Relaxed structures from a DFT study of AlMe2Cl adsorbed on bare Ta(110)

They can include metastable forms and reference structures, such as a clean host or a free molecule. Learned potentials proposed many of the starting structures, and made any amorphous part.

A slab (AlC2ClH6Ta64), relaxed in r2SCAN+rVV10 with the first 32 atoms held:
74
Lattice="11.4097 0 0 -3.8032 10.7572 0 0 0 28" pbc="T T F"
Ta 0.951 1.345 5
Ta 3.803 1.345 5
Ta 6.656 1.345 5
Ta 9.508 1.345 5
Ta 0 4.034 5
Ta 2.852 4.034 5
Ta 5.705 4.034 5
Ta 8.557 4.034 5
Ta -0.951 6.723 5
Ta 1.902 6.723 5
Ta 4.754 6.723 5
Ta 7.606 6.723 5
Ta -1.902 9.412 5
Ta 0.951 9.412 5
Ta 3.803 9.412 5
Ta 6.656 9.412 5
Ta 0 0 7.329
Ta 2.852 0 7.329
Ta 5.705 0 7.329
Ta 8.557 0 7.329
Ta -0.951 2.689 7.329
Ta 1.902 2.689 7.329
Ta 4.754 2.689 7.329
Ta 7.606 2.689 7.329
Ta -1.902 5.379 7.329
Ta 0.951 5.379 7.329
Ta 3.803 5.379 7.329
Ta 6.656 5.379 7.329
Ta -2.852 8.068 7.329
Ta 0 8.068 7.329
Ta 2.852 8.068 7.329
Ta 5.705 8.068 7.329
Ta 3.804 1.336 9.647
Ta 6.655 1.348 9.645
Ta 9.515 1.347 9.631
Ta 0.955 1.351 9.638
Ta -0.001 4.024 9.614
Ta 2.845 4.034 9.649
Ta 8.555 4.035 9.643
Ta -0.947 6.719 9.646
Ta -1.903 9.41 9.649
Ta 6.655 9.419 9.633
Ta 5.703 4.032 9.666
Ta 1.913 6.721 9.657
Ta 4.738 6.714 9.677
Ta 7.596 6.725 9.653
Ta 0.951 9.407 9.658
Ta 3.801 9.402 9.684
Ta 5.673 8.078 11.834
Ta -0.003 0.008 11.878
Ta 2.816 0.023 11.893
Ta 5.683 0.009 11.867
Ta 8.575 0.023 11.854
Ta 4.785 2.629 11.877
Ta -0.932 2.689 11.873
Ta 1.902 2.712 11.896
Ta 7.644 2.67 11.894
Ta 6.736 5.346 11.882
Ta 0.952 5.379 11.853
Ta 9.501 5.378 11.889
Ta -0.045 8.08 11.878
Ta 8.532 8.067 11.89
Ta 3.771 5.323 12.079
Ta 2.807 8.036 12.133
H 4.932 4.774 13.821
Al 2.284 6.057 14.315
C 4.177 5.264 14.51
Cl 2.961 8.347 14.567
H 4.756 6.018 15.05
H 3.945 4.44 15.194
H 0.823 4.693 15.902
C 1.171 5.729 15.886
H 0.291 6.374 15.891
H 1.735 5.915 16.805

A slab (AlC2ClH6Ta64), relaxed in r2SCAN+rVV10 with the first 32 atoms held:
74
Lattice="11.4097 0 0 -3.8032 10.7572 0 0 0 28" pbc="T T F"
Ta 0.951 1.345 5
Ta 3.803 1.345 5
Ta 6.656 1.345 5
Ta 9.508 1.345 5
Ta 0 4.034 5
Ta 2.852 4.034 5
Ta 5.705 4.034 5
Ta 8.557 4.034 5
Ta -0.951 6.723 5
Ta 1.902 6.723 5
Ta 4.754 6.723 5
Ta 7.606 6.723 5
Ta -1.902 9.412 5
Ta 0.951 9.412 5
Ta 3.803 9.412 5
Ta 6.656 9.412 5
Ta 0 0 7.329
Ta 2.852 0 7.329
Ta 5.705 0 7.329
Ta 8.557 0 7.329
Ta -0.951 2.689 7.329
Ta 1.902 2.689 7.329
Ta 4.754 2.689 7.329
Ta 7.606 2.689 7.329
Ta -1.902 5.379 7.329
Ta 0.951 5.379 7.329
Ta 3.803 5.379 7.329
Ta 6.656 5.379 7.329
Ta -2.852 8.068 7.329
Ta 0 8.068 7.329
Ta 2.852 8.068 7.329
Ta 5.705 8.068 7.329
Ta 0.954 1.343 9.629
Ta 3.801 1.328 9.635
Ta 9.514 1.348 9.629
Ta 6.657 1.355 9.642
Ta -0.007 4.025 9.614
Ta 8.55 4.037 9.646
Ta -0.956 6.72 9.637
Ta 7.604 6.737 9.637
Ta 6.661 9.415 9.622
Ta 2.847 4.04 9.657
Ta 5.698 4.04 9.699
Ta 1.895 6.735 9.673
Ta 4.739 6.722 9.667
Ta -1.898 9.41 9.655
Ta 0.951 9.41 9.652
Ta 3.8 9.409 9.678
Ta 5.705 0.013 11.85
Ta 5.692 8.083 11.835
Ta 0.001 0.003 11.873
Ta 2.841 0.024 11.895
Ta 8.582 0.022 11.85
Ta 4.703 2.602 11.941
Ta -0.943 2.677 11.875
Ta 1.884 2.687 11.876
Ta 7.65 2.675 11.88
Ta 0.925 5.37 11.861
Ta 6.722 5.436 11.941
Ta 9.496 5.382 11.894
Ta -0.011 8.043 11.892
Ta 8.535 8.066 11.899
Ta 3.72 5.422 11.957
Ta 2.813 8.057 12.217
Cl 5.344 4.291 13.741
H 3.372 9.084 14.088
Al 1.735 6.547 14.198
C 2.875 8.234 14.619
H 3.672 7.807 15.236
H 2.159 8.733 15.279
H 0.68 4.916 15.874
C 1.272 5.828 15.957
H 2.176 5.597 16.528
H 0.694 6.557 16.532

A slab (AlC2ClH6Ta64), relaxed in r2SCAN+rVV10 with the first 32 atoms held:
74
Lattice="11.4097 0 0 -3.8032 10.7572 0 0 0 28" pbc="T T F"
Ta 0.951 1.345 5
Ta 3.803 1.345 5
Ta 6.656 1.345 5
Ta 9.508 1.345 5
Ta 0 4.034 5
Ta 2.852 4.034 5
Ta 5.705 4.034 5
Ta 8.557 4.034 5
Ta -0.951 6.723 5
Ta 1.902 6.723 5
Ta 4.754 6.723 5
Ta 7.606 6.723 5
Ta -1.902 9.412 5
Ta 0.951 9.412 5
Ta 3.803 9.412 5
Ta 6.656 9.412 5
Ta 0 0 7.329
Ta 2.852 0 7.329
Ta 5.705 0 7.329
Ta 8.557 0 7.329
Ta -0.951 2.689 7.329
Ta 1.902 2.689 7.329
Ta 4.754 2.689 7.329
Ta 7.606 2.689 7.329
Ta -1.902 5.379 7.329
Ta 0.951 5.379 7.329
Ta 3.803 5.379 7.329
Ta 6.656 5.379 7.329
Ta -2.852 8.068 7.329
Ta 0 8.068 7.329
Ta 2.852 8.068 7.329
Ta 5.705 8.068 7.329
Ta 0.953 1.347 9.628
Ta 3.798 1.348 9.648
Ta 6.656 1.342 9.64
Ta 9.51 1.346 9.645
Ta 0.003 4.025 9.625
Ta 5.7 4.012 9.614
Ta 8.565 4.032 9.639
Ta 7.614 6.738 9.639
Ta -1.914 9.416 9.644
Ta 0.946 9.411 9.649
Ta 3.804 9.424 9.641
Ta 2.865 4.038 9.652
Ta -0.953 6.721 9.66
Ta 1.902 6.725 9.706
Ta 4.763 6.717 9.684
Ta 6.648 9.403 9.651
Ta 6.663 5.339 11.824
Ta -3.795 10.738 11.842
Ta 2.826 0.001 11.891
Ta 5.659 0.028 11.891
Ta 8.505 0.042 11.862
Ta -0.938 2.705 11.885
Ta 1.93 2.672 11.861
Ta 4.778 2.709 11.9
Ta 7.636 2.662 11.89
Ta 0.904 5.307 11.939
Ta -1.882 5.358 11.9
Ta -0.059 8.103 11.872
Ta 8.523 8.059 11.917
Ta 2.826 8.165 11.922
Ta 3.871 5.35 11.963
Ta 5.723 8.06 12.084
Cl 2.283 6.481 13.753
H 5.066 9.166 13.896
Al 6.087 6.402 14.246
C 5.43 8.33 14.549
H 4.554 8.119 15.176
H 6.197 8.79 15.177
H 6.758 4.632 15.979
C 6.325 5.632 16.025
H 5.36 5.557 16.536
H 6.974 6.261 16.641

A slab (AlC2ClH6Ta64), relaxed in r2SCAN+rVV10 with the first 32 atoms held:
74
Lattice="11.4097 0 0 -3.8032 10.7572 0 0 0 28" pbc="T T F"
Ta 0.951 1.345 5
Ta 3.803 1.345 5
Ta 6.656 1.345 5
Ta 9.508 1.345 5
Ta 0 4.034 5
Ta 2.852 4.034 5
Ta 5.705 4.034 5
Ta 8.557 4.034 5
Ta -0.951 6.723 5
Ta 1.902 6.723 5
Ta 4.754 6.723 5
Ta 7.606 6.723 5
Ta -1.902 9.412 5
Ta 0.951 9.412 5
Ta 3.803 9.412 5
Ta 6.656 9.412 5
Ta 0 0 7.329
Ta 2.852 0 7.329
Ta 5.705 0 7.329
Ta 8.557 0 7.329
Ta -0.951 2.689 7.329
Ta 1.902 2.689 7.329
Ta 4.754 2.689 7.329
Ta 7.606 2.689 7.329
Ta -1.902 5.379 7.329
Ta 0.951 5.379 7.329
Ta 3.803 5.379 7.329
Ta 6.656 5.379 7.329
Ta -2.852 8.068 7.329
Ta 0 8.068 7.329
Ta 2.852 8.068 7.329
Ta 5.705 8.068 7.329
Ta 3.807 1.346 9.635
Ta 9.518 1.348 9.624
Ta 0.95 1.35 9.621
Ta 2.847 4.015 9.611
Ta 8.571 4.024 9.641
Ta -0.956 6.722 9.638
Ta 7.624 6.724 9.628
Ta -1.909 9.423 9.637
Ta 0.955 9.424 9.639
Ta 6.661 9.406 9.644
Ta 6.667 1.334 9.659
Ta 0.007 4.046 9.651
Ta 5.707 4.02 9.654
Ta 1.901 6.713 9.672
Ta 4.766 6.722 9.68
Ta 3.796 9.395 9.707
Ta 1.942 2.679 11.846
Ta -0.087 8.153 11.846
Ta 0.013 0.007 11.862
Ta 5.649 0.025 11.893
Ta 8.585 0.035 11.927
Ta 2.811 0.053 11.891
Ta 4.819 2.63 11.921
Ta 7.68 2.646 11.897
Ta -0.939 2.703 11.873
Ta 3.865 5.254 11.941
Ta -1.862 5.367 11.905
Ta 0.898 5.43 11.946
Ta 6.732 5.365 11.879
Ta 5.809 8.039 11.935
Ta 8.528 8.067 11.9
Ta 2.767 7.99 12.028
H 1.111 7.192 12.964
C 3.112 6.242 13.656
H 2.6 5.23 13.773
Cl 4.287 9.133 13.786
Al 5.253 6.013 14.133
H 2.821 6.795 14.55
C 5.496 6.173 16.06
H 6.533 5.981 16.344
H 5.239 7.178 16.404
H 4.859 5.465 16.596

A slab (AlC2ClH6Ta64), relaxed in r2SCAN+rVV10 with the first 32 atoms held:
74
Lattice="11.4097 0 0 -3.8032 10.7572 0 0 0 28" pbc="T T F"
Ta 0.951 1.345 5
Ta 3.803 1.345 5
Ta 6.656 1.345 5
Ta 9.508 1.345 5
Ta 0 4.034 5
Ta 2.852 4.034 5
Ta 5.705 4.034 5
Ta 8.557 4.034 5
Ta -0.951 6.723 5
Ta 1.902 6.723 5
Ta 4.754 6.723 5
Ta 7.606 6.723 5
Ta -1.902 9.412 5
Ta 0.951 9.412 5
Ta 3.803 9.412 5
Ta 6.656 9.412 5
Ta 0 0 7.329
Ta 2.852 0 7.329
Ta 5.705 0 7.329
Ta 8.557 0 7.329
Ta -0.951 2.689 7.329
Ta 1.902 2.689 7.329
Ta 4.754 2.689 7.329
Ta 7.606 2.689 7.329
Ta -1.902 5.379 7.329
Ta 0.951 5.379 7.329
Ta 3.803 5.379 7.329
Ta 6.656 5.379 7.329
Ta -2.852 8.068 7.329
Ta 0 8.068 7.329
Ta 2.852 8.068 7.329
Ta 5.705 8.068 7.329
Ta 0.946 1.322 9.612
Ta 3.812 1.343 9.64
Ta 6.659 1.337 9.626
Ta 2.86 4.049 9.639
Ta -0.95 6.735 9.641
Ta 4.742 6.727 9.644
Ta 7.602 6.722 9.649
Ta -1.9 9.41 9.64
Ta 0.953 9.414 9.645
Ta 3.805 9.415 9.628
Ta 6.651 9.416 9.648
Ta 9.521 1.349 9.653
Ta 0.009 4.027 9.683
Ta 5.704 4.031 9.66
Ta 8.559 4.035 9.706
Ta 1.894 6.713 9.652
Ta 1.912 2.649 11.822
Ta 2.862 8.049 11.842
Ta 0.025 0.02 11.9
Ta 5.719 0.016 11.885
Ta 7.561 2.619 11.94
Ta 4.775 2.67 11.901
Ta 3.768 5.369 11.917
Ta 6.597 5.414 11.872
Ta -1.927 5.476 11.922
Ta -0.051 8.11 11.863
Ta 5.679 8.068 11.891
Ta 8.512 8.096 11.89
Ta -0.92 10.729 11.89
Ta 4.783 10.74 11.861
Ta -0.88 2.661 11.965
Ta 0.967 5.369 12.082
Cl 8.944 3.791 13.754
H 0.278 6.454 13.893
Al 1.425 3.744 14.247
C 0.695 5.644 14.549
H -0.162 5.397 15.189
H 1.447 6.146 15.162
H 2.183 1.999 15.971
C 1.734 2.991 16.023
H 0.79 2.906 16.57
H 2.394 3.638 16.607

A slab (AlC2ClH6Ta64), relaxed in rev-vdW-DF2 with the first 32 atoms held:
74
Lattice="11.4314 0 0 -3.8105 10.7776 0 0 0 28.0532" pbc="T T F"
Ta 0.953 1.348 5.01
Ta 3.81 1.348 5.01
Ta 6.669 1.348 5.01
Ta 9.526 1.348 5.01
Ta 0 4.042 5.01
Ta 2.857 4.042 5.01
Ta 5.716 4.042 5.01
Ta 8.573 4.042 5.01
Ta -0.953 6.736 5.01
Ta 1.906 6.736 5.01
Ta 4.763 6.736 5.01
Ta 7.621 6.736 5.01
Ta -1.906 9.43 5.01
Ta 0.953 9.43 5.01
Ta 3.81 9.43 5.01
Ta 6.669 9.43 5.01
Ta 0 0 7.343
Ta 2.857 0 7.343
Ta 5.716 0 7.343
Ta 8.573 0 7.343
Ta -0.953 2.694 7.343
Ta 1.906 2.694 7.343
Ta 4.763 2.694 7.343
Ta 7.621 2.694 7.343
Ta -1.906 5.389 7.343
Ta 0.953 5.389 7.343
Ta 3.81 5.389 7.343
Ta 6.669 5.389 7.343
Ta -2.857 8.083 7.343
Ta 0 8.083 7.343
Ta 2.857 8.083 7.343
Ta 5.716 8.083 7.343
Ta -0.001 4.032 9.633
Ta 3.813 1.34 9.666
Ta 9.531 1.348 9.651
Ta 0.956 1.351 9.656
Ta 6.665 1.35 9.663
Ta 2.854 4.046 9.672
Ta 5.711 4.043 9.685
Ta 8.57 4.043 9.663
Ta -0.946 6.733 9.665
Ta 1.92 6.735 9.678
Ta 4.743 6.728 9.696
Ta 7.61 6.738 9.67
Ta -1.904 9.428 9.669
Ta 0.958 9.423 9.68
Ta 3.806 9.417 9.697
Ta 6.666 9.434 9.651
Ta -0.004 0.007 11.892
Ta 2.828 0.019 11.91
Ta 5.702 0.013 11.887
Ta 8.584 0.011 11.872
Ta 4.786 2.645 11.895
Ta -0.936 2.696 11.89
Ta 1.905 2.716 11.909
Ta 7.651 2.678 11.911
Ta 0.957 5.392 11.873
Ta 6.739 5.362 11.898
Ta 9.521 5.386 11.903
Ta -0.04 8.091 11.9
Ta 5.686 8.087 11.856
Ta 8.555 8.083 11.906
Ta 3.78 5.35 12.104
Ta 2.824 8.063 12.151
H 4.927 4.803 13.883
Al 2.263 6.076 14.341
C 4.152 5.272 14.571
Cl 2.914 8.376 14.608
H 4.718 6.033 15.132
H 3.91 4.433 15.245
H 0.186 6.341 15.841
H 0.785 4.668 15.896
C 1.095 5.723 15.883
H 1.62 5.944 16.826

A slab (AlC2ClH6Ta64), relaxed in vdW-DF2 with the first 32 atoms held:
74
Lattice="11.7143 0 0 -3.9048 11.0444 0 0 0 28.7476" pbc="T T F"
Ta 0.976 1.381 5.134
Ta 3.905 1.381 5.134
Ta 6.834 1.381 5.134
Ta 9.762 1.381 5.134
Ta 0 4.142 5.134
Ta 2.928 4.142 5.134
Ta 5.857 4.142 5.134
Ta 8.786 4.142 5.134
Ta -0.976 6.902 5.134
Ta 1.953 6.902 5.134
Ta 4.881 6.902 5.134
Ta 7.809 6.902 5.134
Ta -1.953 9.663 5.134
Ta 0.976 9.663 5.134
Ta 3.905 9.663 5.134
Ta 6.834 9.663 5.134
Ta 0 0 7.525
Ta 2.928 0 7.525
Ta 5.857 0 7.525
Ta 8.786 0 7.525
Ta -0.976 2.761 7.525
Ta 1.953 2.761 7.525
Ta 4.881 2.761 7.525
Ta 7.809 2.761 7.525
Ta -1.953 5.523 7.525
Ta 0.976 5.523 7.525
Ta 3.905 5.523 7.525
Ta 6.834 5.523 7.525
Ta -2.928 8.283 7.525
Ta 0 8.283 7.525
Ta 2.928 8.283 7.525
Ta 5.857 8.283 7.525
Ta 0.974 1.384 9.9
Ta 3.908 1.376 9.91
Ta 6.833 1.38 9.901
Ta 9.763 1.382 9.893
Ta 0.004 4.145 9.893
Ta 2.922 4.141 9.903
Ta 5.855 4.14 9.907
Ta 8.784 4.143 9.902
Ta -0.975 6.903 9.899
Ta 1.959 6.901 9.927
Ta 4.873 6.906 9.904
Ta 7.803 6.907 9.911
Ta 3.896 9.649 9.938
Ta -1.949 9.663 9.912
Ta 0.982 9.661 9.921
Ta 6.829 9.667 9.897
Ta 2.898 0.028 12.201
Ta 5.84 0.028 12.18
Ta 8.786 0.002 12.158
Ta 11.708 0.009 12.192
Ta 4.897 2.743 12.19
Ta -0.967 2.765 12.175
Ta 1.944 2.767 12.204
Ta 7.814 2.759 12.198
Ta 1.016 5.523 12.213
Ta 3.877 5.523 12.204
Ta 6.868 5.499 12.184
Ta 9.758 5.524 12.182
Ta -0.043 8.296 12.162
Ta 5.842 8.276 12.162
Ta 8.771 8.286 12.195
Ta 2.912 8.244 12.489
Al 2.508 6.016 14.855
Cl 2.825 8.504 14.991
H 5.103 5.691 15.376
H -0.088 6.274 15.388
C 4.147 5.398 15.817
C 0.78 5.779 15.828
H 4.146 4.308 15.919
H 0.537 4.718 15.942
H 4.105 5.83 16.824
H 0.924 6.198 16.832

A slab (AlC2ClH6Ta64), relaxed in rev-vdW-DF2 with the first 32 atoms held:
74
Lattice="11.4314 0 0 -3.8105 10.7776 0 0 0 28.0532" pbc="T T F"
Ta 0.953 1.348 5.01
Ta 3.81 1.348 5.01
Ta 6.669 1.348 5.01
Ta 9.526 1.348 5.01
Ta 0 4.042 5.01
Ta 2.857 4.042 5.01
Ta 5.716 4.042 5.01
Ta 8.573 4.042 5.01
Ta -0.953 6.736 5.01
Ta 1.906 6.736 5.01
Ta 4.763 6.736 5.01
Ta 7.621 6.736 5.01
Ta -1.906 9.43 5.01
Ta 0.953 9.43 5.01
Ta 3.81 9.43 5.01
Ta 6.669 9.43 5.01
Ta 0 0 7.343
Ta 2.857 0 7.343
Ta 5.716 0 7.343
Ta 8.573 0 7.343
Ta -0.953 2.694 7.343
Ta 1.906 2.694 7.343
Ta 4.763 2.694 7.343
Ta 7.621 2.694 7.343
Ta -1.906 5.389 7.343
Ta 0.953 5.389 7.343
Ta 3.81 5.389 7.343
Ta 6.669 5.389 7.343
Ta -2.857 8.083 7.343
Ta 0 8.083 7.343
Ta 2.857 8.083 7.343
Ta 5.716 8.083 7.343
Ta 0.947 1.351 9.644
Ta 9.533 1.355 9.645
Ta 2.847 4.018 9.62
Ta 3.814 1.35 9.658
Ta 6.68 1.336 9.679
Ta 5.728 4.025 9.662
Ta 8.59 4.035 9.664
Ta 0.01 4.058 9.679
Ta -0.958 6.733 9.657
Ta 1.904 6.731 9.695
Ta 4.786 6.747 9.668
Ta 7.637 6.732 9.655
Ta -1.917 9.438 9.659
Ta 0.954 9.442 9.664
Ta 3.798 9.415 9.735
Ta 6.666 9.426 9.67
Ta 0.007 0.002 11.882
Ta 5.655 0.029 11.902
Ta 8.588 0.034 11.943
Ta 2.814 0.054 11.91
Ta -0.939 2.71 11.892
Ta 1.94 2.682 11.87
Ta 4.807 2.679 11.938
Ta 7.675 2.658 11.92
Ta 3.884 5.318 11.867
Ta -1.859 5.387 11.92
Ta 6.732 5.358 11.917
Ta 8.524 8.075 11.918
Ta -0.101 8.157 11.861
Ta 0.971 5.43 12.001
Ta 5.78 8.01 11.975
Ta 2.76 8.018 12.066
H 1.102 7.225 13
C 2.955 6.079 13.701
Cl 4.344 9.139 13.832
Al 5.04 5.711 14.199
H 2.892 7.057 14.242
H 2.242 5.445 14.276
C 5.433 5.831 16.116
H 6.485 5.591 16.324
H 5.239 6.852 16.481
H 4.796 5.14 16.69

A slab (AlC2ClH6Ta64), relaxed in vdW-DF2 with the first 32 atoms held:
74
Lattice="11.7143 0 0 -3.9048 11.0444 0 0 0 28.7476" pbc="T T F"
Ta 0.976 1.381 5.134
Ta 3.905 1.381 5.134
Ta 6.834 1.381 5.134
Ta 9.762 1.381 5.134
Ta 0 4.142 5.134
Ta 2.928 4.142 5.134
Ta 5.857 4.142 5.134
Ta 8.786 4.142 5.134
Ta -0.976 6.902 5.134
Ta 1.953 6.902 5.134
Ta 4.881 6.902 5.134
Ta 7.809 6.902 5.134
Ta -1.953 9.663 5.134
Ta 0.976 9.663 5.134
Ta 3.905 9.663 5.134
Ta 6.834 9.663 5.134
Ta 0 0 7.525
Ta 2.928 0 7.525
Ta 5.857 0 7.525
Ta 8.786 0 7.525
Ta -0.976 2.761 7.525
Ta 1.953 2.761 7.525
Ta 4.881 2.761 7.525
Ta 7.809 2.761 7.525
Ta -1.953 5.523 7.525
Ta 0.976 5.523 7.525
Ta 3.905 5.523 7.525
Ta 6.834 5.523 7.525
Ta -2.928 8.283 7.525
Ta 0 8.283 7.525
Ta 2.928 8.283 7.525
Ta 5.857 8.283 7.525
Ta 0.973 1.384 9.881
Ta 3.908 1.383 9.897
Ta 6.846 1.368 9.916
Ta 9.768 1.388 9.884
Ta 2.92 4.123 9.862
Ta 5.864 4.127 9.901
Ta 8.8 4.135 9.899
Ta 0.006 4.157 9.912
Ta -0.98 6.902 9.892
Ta 1.956 6.895 9.938
Ta 4.903 6.909 9.916
Ta 7.824 6.902 9.891
Ta -1.962 9.672 9.897
Ta 0.979 9.671 9.897
Ta 6.834 9.659 9.907
Ta 3.895 9.645 9.982
Ta 0.016 0 12.166
Ta 5.794 0.024 12.177
Ta 8.801 0.046 12.232
Ta 2.887 0.051 12.198
Ta 4.922 2.749 12.221
Ta 7.865 2.722 12.201
Ta -0.964 2.778 12.18
Ta 1.985 2.758 12.15
Ta -1.91 5.518 12.197
Ta 3.976 5.459 12.203
Ta 6.89 5.492 12.204
Ta 8.749 8.277 12.202
Ta -0.086 8.358 12.155
Ta 0.953 5.557 12.266
Ta 5.947 8.202 12.256
Ta 2.826 8.212 12.357
H 1.151 7.395 13.289
C 3.179 6.231 14.137
Cl 4.504 9.377 14.206
Al 5.261 5.802 14.552
H 2.466 5.574 14.656
H 3.126 7.178 14.694
C 5.757 5.866 16.463
H 6.809 5.614 16.616
H 5.589 6.872 16.861
H 5.147 5.171 17.047
